Relaxed surfaces of PtIn (P63/mmc)

Miller indices refer to the conventional cell with roughly a = 4.1 Å, c = 5.5 Å. A slab's termination, or an adsorbate's site, needn't be the most stable one. Unless it was free, the lattice is the bulk crystal's, which may come from another functional.

A (10-10) slab (8 In and 8 Pt atoms), relaxed in r2SCAN:
16
Lattice="4.1036 0 0 0 5.5763 0 0 0 27.3707" pbc="T T F"
In 0 4.182 7.484
Pt 2.052 0.051 8.364
Pt 2.052 2.737 8.364
In 0 1.394 9.564
In 2.052 4.182 10.688
Pt 0 2.805 11.915
Pt 0 5.56 11.915
In 2.052 1.394 13.066
In 0 4.182 14.304
Pt 2.052 0.017 15.455
Pt 2.052 2.772 15.455
In 0 1.394 16.683
In 2.052 4.182 17.807
Pt 0 2.839 19.007
Pt 0 5.525 19.007
In 2.052 1.394 19.887

A (21-30) slab (16 In and 16 Pt atoms), relaxed in r2SCAN:
32
Lattice="5.5763 0 0 0 10.8571 0 0 0 24.638" pbc="T T F"
In 4.182 10.007 7.44
Pt 2.79 7.751 7.573
Pt 5.575 7.751 7.573
In 1.394 5.578 8.194
In 4.182 2.993 8.709
Pt 0.045 0.768 9.011
Pt 2.743 0.768 9.011
In 1.394 9.259 9.323
In 4.182 6.996 9.768
Pt 2.791 4.65 10.299
Pt 5.574 4.65 10.299
In 1.394 2.321 10.812
In 4.182 0.01 11.212
Pt 0.006 8.522 11.594
Pt 2.782 8.522 11.594
In 1.394 6.193 12.088
In 4.182 3.889 12.55
Pt 2.794 1.559 13.044
Pt 5.57 1.559 13.044
In 1.394 10.071 13.426
In 4.182 7.761 13.826
Pt 0.003 5.432 14.339
Pt 2.785 5.432 14.339
In 1.394 3.085 14.87
In 4.182 0.823 15.315
Pt 2.833 9.314 15.627
Pt 5.531 9.314 15.627
In 1.394 7.089 15.929
In 4.182 4.503 16.444
Pt 0.001 2.331 17.065
Pt 2.787 2.331 17.065
In 1.394 0.075 17.198

A (11-20) slab (14 In and 14 Pt atoms), relaxed in r2SCAN:
28
Lattice="5.5763 0 0 0 7.1076 0 0 0 26.6508" pbc="T T F"
Pt 0 0 7.151
Pt 2.788 0 7.151
In 4.182 2.256 7.336
In 1.394 4.852 7.336
In 1.394 1.153 9.166
Pt 0 3.554 9.236
Pt 2.788 3.554 9.236
In 4.182 5.955 9.166
Pt 0 0 11.253
Pt 2.788 0 11.253
In 4.182 2.365 11.285
In 1.394 4.742 11.285
In 1.394 1.182 13.325
Pt 0 3.554 13.325
Pt 2.788 3.554 13.325
In 4.182 5.926 13.325
Pt 0 0 15.398
Pt 2.788 0 15.398
In 4.182 2.365 15.366
In 1.394 4.742 15.366
Pt 0 3.554 17.415
Pt 2.788 3.554 17.415
In 1.394 1.153 17.485
In 4.182 5.955 17.485
In 4.182 2.256 19.315
In 1.394 4.852 19.315
Pt 0 0 19.499
Pt 2.788 0 19.499

A (20-21) slab (28 In and 28 Pt atoms), relaxed in r2SCAN:
56
Lattice="8.2072 0 0 2.0518 11.7051 0 0 0 26.1912" pbc="T T F"
Pt 0.009 0.029 7.403
In 2.045 4.208 7.61
In 6.174 4.227 7.635
Pt 4.113 2.611 8.083
Pt 8.209 2.583 8.055
In 2.185 0.886 8.668
In 6.034 0.88 8.665
Pt 4.098 5.385 8.865
Pt 8.226 5.359 8.89
In 2.056 9.641 9.009
In 6.163 9.499 9.263
Pt 8.269 7.937 9.731
Pt 4.053 7.951 9.737
In 2.065 6.258 10.449
In 6.155 6.304 10.393
Pt 4.111 10.645 10.568
Pt 8.212 10.641 10.564
In 4.1 3.302 10.696
In 8.219 3.279 10.681
Pt 2.051 1.59 11.385
Pt 6.167 1.596 11.387
In 2.054 11.607 12.114
In 6.164 11.641 12.118
Pt 6.166 4.242 12.234
Pt 2.048 4.225 12.281
In 4.08 8.576 12.389
In 8.228 8.565 12.381
Pt 2.056 6.875 13.124
Pt 6.152 6.906 13.067
In 4.127 5.205 13.802
In 8.186 5.217 13.81
Pt 6.159 9.556 13.91
Pt 2.041 9.54 13.957
In 2.043 2.141 14.073
In 6.153 2.174 14.077
Pt 4.104 0.486 14.806
Pt 8.196 0.48 14.804
In 4.107 10.479 15.495
In 8.195 10.502 15.51
Pt 4.096 3.136 15.623
Pt 8.202 3.14 15.627
In 6.142 7.523 15.742
In 2.052 7.477 15.799
Pt 4.155 5.83 16.455
Pt 8.145 5.845 16.461
In 2.044 4.282 16.929
In 6.152 4.14 17.182
Pt 4.109 8.396 17.327
Pt 8.188 8.422 17.302
In 3.97 1.191 17.523
In 8.328 1.196 17.526
Pt 4.094 11.171 18.108
Pt 8.205 11.198 18.136
In 2.033 9.554 18.556
In 6.162 9.573 18.581
Pt 6.146 2.047 18.788
